Relaxed surfaces of La3Fe4Sn13 (Pm-3n)

Miller indices refer to the conventional cell with roughly a = 9.7 Å. A slab's termination, or an adsorbate's site, needn't be the most stable one. Unless it was free, the lattice is the bulk crystal's, which may come from another functional.

A (110) slab (16 Fe, 12 La and 52 Sn atoms, net moment 0.6 μB), relaxed in r2SCAN:
80
Lattice="9.8058 0 0 0 13.8676 0 0 0 29.5076" pbc="T T F"
Sn 5.393 0.877 7.637
Fe 7.162 3.095 8.176
Fe 2.319 3.548 8.165
Sn 8.255 0.663 8.561
Sn 2.083 0.899 8.737
Sn 2.985 6.119 8.746
Sn 6.739 5.849 8.762
Sn 9.647 3.496 8.893
Sn 4.762 3.469 9.061
La 4.938 8.73 9.543
La 0.085 11.936 9.59
Sn 6.311 11.964 9.571
Sn 1.421 8.914 9.867
Sn 8.156 9.167 10.188
Sn 3.298 11.583 10.152
Sn 4.83 0.899 10.718
Sn 9.755 5.933 10.897
Sn 9.768 1.089 11.194
Fe 7.31 6.898 11.219
Fe 7.333 13.822 11.174
La 7.311 3.393 11.281
La 2.337 3.486 11.27
Sn 4.844 5.888 11.348
Fe 2.38 6.94 11.259
Fe 2.373 13.841 11.268
Sn 8.114 11.527 12.383
Sn 3.275 9.188 12.465
Sn 1.444 11.789 12.7
Sn 6.308 8.87 12.756
La 4.909 12.251 13.039
La 9.778 8.663 13.175
Sn 1.76 5.849 13.616
Sn 8.032 5.806 13.598
Sn 7.2 0.964 13.684
Sn 2.678 1.056 13.724
Sn 9.787 3.272 13.673
Sn 4.885 4.032 13.816
Sn 4.866 6.906 14.7
Fe 2.484 10.432 14.742
Fe 7.346 10.376 14.739
Fe 7.363 3.442 14.769
Fe 2.419 3.498 14.765
Sn 0.037 13.839 14.808
Sn 0.018 10.966 15.691
Sn 7.509 7.898 15.824
Sn 2.225 7.989 15.783
Sn 4.922 10.206 15.835
Sn 6.677 12.74 15.909
Sn 3.143 12.783 15.892
La 4.93 1.729 16.332
La 9.799 5.317 16.468
Sn 8.401 1.936 16.752
Sn 3.458 4.855 16.808
Sn 1.628 2.254 17.043
Sn 6.595 4.593 17.124
Fe 2.523 0.006 18.248
Fe 2.53 6.907 18.24
La 7.398 10.327 18.226
La 2.566 10.42 18.237
Sn 0.059 12.822 18.16
Fe 7.376 6.889 18.333
Sn 4.94 8.023 18.313
Fe 7.399 13.832 18.289
Sn 4.953 12.867 18.611
Sn 0.073 7.833 18.79
Sn 6.553 2.233 19.319
Sn 1.605 4.649 19.356
Sn 3.482 1.98 19.64
La 4.818 5.002 19.917
Sn 8.398 5.031 19.936
La 9.771 1.796 19.965
Sn 0.141 10.403 20.447
Sn 5.062 10.43 20.614
Sn 7.97 12.783 20.746
Sn 2.82 7.833 20.771
Sn 1.918 13.053 20.761
Sn 6.454 7.596 20.947
Fe 7.547 10.029 21.332
Fe 2.584 10.482 21.343
Sn 9.315 7.81 21.87

A (110) slab (16 Fe, 12 La and 52 Sn atoms), relaxed in r2SCAN with the first 34 atoms held:
80
Lattice="9.8058 0 0 0 13.8676 0 0 0 28.418" pbc="T T F"
La 4.903 8.667 11.686
La 0 12.134 11.686
Sn 1.541 9.066 12.085
Sn 8.265 9.066 12.085
Sn 3.362 11.735 12.085
Sn 6.444 11.735 12.085
Sn 4.903 1.043 13.175
Sn 0 5.891 13.175
Fe 2.451 0 13.419
Fe 7.354 0 13.419
La 2.451 3.467 13.419
La 7.354 3.467 13.419
Fe 2.451 6.934 13.419
Fe 7.354 6.934 13.419
Sn 0 1.043 13.664
Sn 4.903 5.891 13.664
Sn 3.362 9.066 14.754
Sn 6.444 9.066 14.754
Sn 1.541 11.735 14.754
Sn 8.265 11.735 14.754
La 0 8.667 15.153
La 4.903 12.134 15.153
Sn 3.016 1.09 15.797
Sn 6.79 1.09 15.797
Sn 0 3.222 15.843
Sn 4.903 3.712 15.843
Sn 1.887 5.844 15.797
Sn 7.919 5.844 15.797
Sn 0 0 16.886
Fe 2.451 3.467 16.886
Fe 7.354 3.467 16.886
Sn 4.903 6.934 16.886
Fe 2.451 10.401 16.886
Fe 7.354 10.401 16.886
Sn 3.389 2.269 7.803
Sn 6.416 2.274 7.797
Sn 1.514 4.664 7.803
Sn 8.293 4.66 7.797
La 9.804 1.469 8.276
La 4.905 5.465 8.276
Sn 3.283 8.259 8.686
Sn 6.524 8.259 8.686
Sn 1.62 12.542 8.686
Sn 8.184 12.542 8.686
Sn 0 9.685 9.123
Sn 4.903 11.116 9.123
Sn 4.906 0.193 9.506
Sn 9.803 6.741 9.506
Fe 2.451 10.401 9.965
Fe 7.354 10.401 9.966
Fe 2.451 3.467 10.07
Fe 7.354 3.467 10.067
Sn 2.159 0.93 10.916
Sn 7.645 0.93 10.916
Sn 2.744 6.004 10.916
Sn 7.064 6.004 10.916
Sn 0 3.434 11.084
Sn 4.903 3.5 11.084
Sn 4.903 9.821 17.937
Sn 0 10.981 17.937
Sn 1.62 8.154 17.967
Sn 8.185 8.154 17.967
Sn 3.283 12.648 17.967
Sn 6.523 12.648 17.967
La 4.903 1.701 18.584
La 0 5.233 18.584
Sn 1.483 2.013 18.926
Sn 8.321 2.015 18.928
Sn 3.42 4.921 18.926
Sn 6.388 4.919 18.928
Fe 2.454 7.076 20.201
Fe 7.352 7.075 20.201
Fe 2.449 13.726 20.201
Fe 7.357 13.726 20.201
La 2.451 10.401 20.314
La 7.354 10.401 20.314
Sn 4.903 8.023 20.469
Sn 0 12.779 20.469
Sn 0 8.016 20.787
Sn 4.903 12.785 20.787

A (100) slab (16 Fe, 12 La and 52 Sn atoms), relaxed in r2SCAN with the first 40 atoms held:
80
Lattice="9.8058 0 0 0 9.8058 0 0 0 33.7109" pbc="T T F"
La 2.451 0 12.723
La 7.354 0 12.723
Sn 1.887 3.362 12.723
Sn 7.919 3.362 12.723
Sn 4.903 4.903 12.723
Sn 1.887 6.444 12.723
Sn 7.919 6.444 12.723
Sn 4.903 1.887 14.264
Sn 4.903 7.919 14.264
Sn 0 1.541 14.61
Sn 0 8.265 14.61
Fe 2.451 2.451 15.174
Fe 7.354 2.451 15.174
La 0 4.903 15.174
Fe 2.451 7.354 15.174
Fe 7.354 7.354 15.174
Sn 3.362 4.903 15.739
Sn 6.444 4.903 15.739
Sn 3.016 0 16.085
Sn 6.79 0 16.085
Sn 0 0 17.626
La 4.903 2.451 17.626
Sn 1.541 3.016 17.626
Sn 8.265 3.016 17.626
Sn 1.541 6.79 17.626
Sn 8.265 6.79 17.626
La 4.903 7.354 17.626
Sn 3.016 0 19.167
Sn 6.79 0 19.167
Sn 3.362 4.903 19.513
Sn 6.444 4.903 19.513
Fe 2.451 2.451 20.077
Fe 7.354 2.451 20.077
La 0 4.903 20.077
Fe 2.451 7.354 20.077
Fe 7.354 7.354 20.077
Sn 0 1.541 20.642
Sn 0 8.265 20.642
Sn 4.903 1.887 20.988
Sn 4.903 7.919 20.988
Sn 0 0 7.668
Sn 1.554 3.198 7.812
Sn 8.251 3.2 7.812
Sn 1.554 6.606 7.812
Sn 8.252 6.608 7.812
La 4.902 2.453 7.986
La 4.904 7.353 7.986
Sn 2.934 -0.001 9.135
Sn 6.872 0.001 9.135
Sn 3.355 4.903 9.768
Sn 6.45 4.903 9.768
Fe 2.493 2.423 10.276
Fe 7.314 2.424 10.276
Fe 2.492 7.382 10.276
Fe 7.313 7.383 10.276
La 0 4.903 10.436
Sn 0 1.484 10.514
Sn 0 8.322 10.514
Sn 4.903 1.682 11.156
Sn 4.902 8.124 11.156
Sn 1.842 3.334 22.491
Sn 7.964 3.334 22.49
Sn 1.841 6.471 22.49
Sn 7.964 6.471 22.491
La 2.441 0 22.574
La 7.365 0 22.574
Sn 4.903 4.903 22.784
Sn 4.903 1.615 24.243
Sn 4.903 8.19 24.243
Sn 0 1.484 24.693
Sn 0 8.322 24.693
La 0 4.903 24.77
Fe 2.473 2.425 24.891
Fe 7.332 2.425 24.89
Fe 2.474 7.381 24.89
Fe 7.332 7.381 24.891
Sn 3.426 4.903 25.518
Sn 6.38 4.903 25.518
Sn 2.745 0 26.084
Sn 7.061 0 26.084

A (111) slab (16 Fe, 12 La and 52 Sn atoms, net moment 2 μB), relaxed in r2SCAN with the first 33 atoms held:
80
Lattice="13.8676 0 0 6.9338 12.0097 0 0 0 26.3111" pbc="T T F"
Sn 14.911 1.86 11.05
Sn 8.023 10.176 11.05
Sn 18.669 11.983 11.05
Sn 11.735 5.517 11.702
Sn 17.09 7.404 11.702
Sn 12.778 11.098 11.702
La 8.667 1.001 12.266
La 3.467 4.003 12.266
Fe 6.934 4.003 12.266
Fe 13.868 4.003 12.266
La 8.667 7.006 12.266
Fe 10.401 10.008 12.266
Fe 17.334 10.008 12.266
Sn 3.222 0.602 12.83
Sn 11.735 2.489 12.83
Sn 5.844 8.918 12.83
Sn 14.911 6.146 13.481
Sn 11.735 8.033 13.481
Sn 14.957 9.84 13.481
Sn 0 0 13.681
Sn 5.844 2.17 13.881
Sn 9.066 3.976 13.881
Sn 5.891 5.863 13.881
Sn 14.957 3.091 14.533
Sn 9.066 9.52 14.533
Sn 17.579 11.407 14.533
Fe 3.467 2.002 15.097
Fe 10.401 2.002 15.097
La 12.134 5.004 15.097
Fe 6.934 8.006 15.097
Fe 13.868 8.006 15.097
La 17.334 8.006 15.097
La 12.134 11.009 15.097
Sn 6.934 4.003 7.925
Sn 14.941 2.003 7.972
Sn 8.132 10.078 7.972
Sn 18.529 11.938 7.972
Sn 8.964 1.63 8.661
Sn 3.863 3.431 8.661
Sn 12.671 6.487 8.687
Sn 7.974 6.948 8.661
Sn 15.782 7.73 8.687
Sn 13.15 9.803 8.687
Fe 0 0 9.449
La 3.523 0.094 9.421
La 12.025 3.004 9.421
La 5.254 8.912 9.421
Fe 7.093 0.069 9.637
Fe 3.447 5.833 9.637
Fe 10.261 6.108 9.637
Sn 14.922 4.685 9.782
Sn 10.464 8.754 9.782
Sn 16.217 10.58 9.782
Sn 5.926 2.242 10.552
Sn 8.963 4.011 10.552
Sn 5.912 5.757 10.552
Sn 13.868 8.006 11.045
Sn 8.079 0.846 15.583
Sn 3.627 4.59 15.583
Sn 9.095 6.574 15.583
Fe 0 0 16.563
Sn 2.566 0.06 16.662
Sn 12.532 2.193 16.662
Sn 5.702 9.757 16.662
Sn 6.934 4.003 16.836
Sn 14.8 6.178 16.788
Sn 11.818 8.113 16.788
Sn 14.985 9.728 16.788
Sn 4.934 1.84 17.415
Sn 9.807 3.353 17.415
Sn 6.06 6.817 17.415
Fe 10.598 5.927 17.611
Fe 17.303 6.215 17.611
Fe 13.701 11.878 17.611
La 15.434 3.024 17.755
La 8.77 9.141 17.755
La 17.399 11.854 17.755
Sn 12.696 4.63 18.556
Sn 17.377 8.68 18.556
Sn 11.529 10.709 18.556
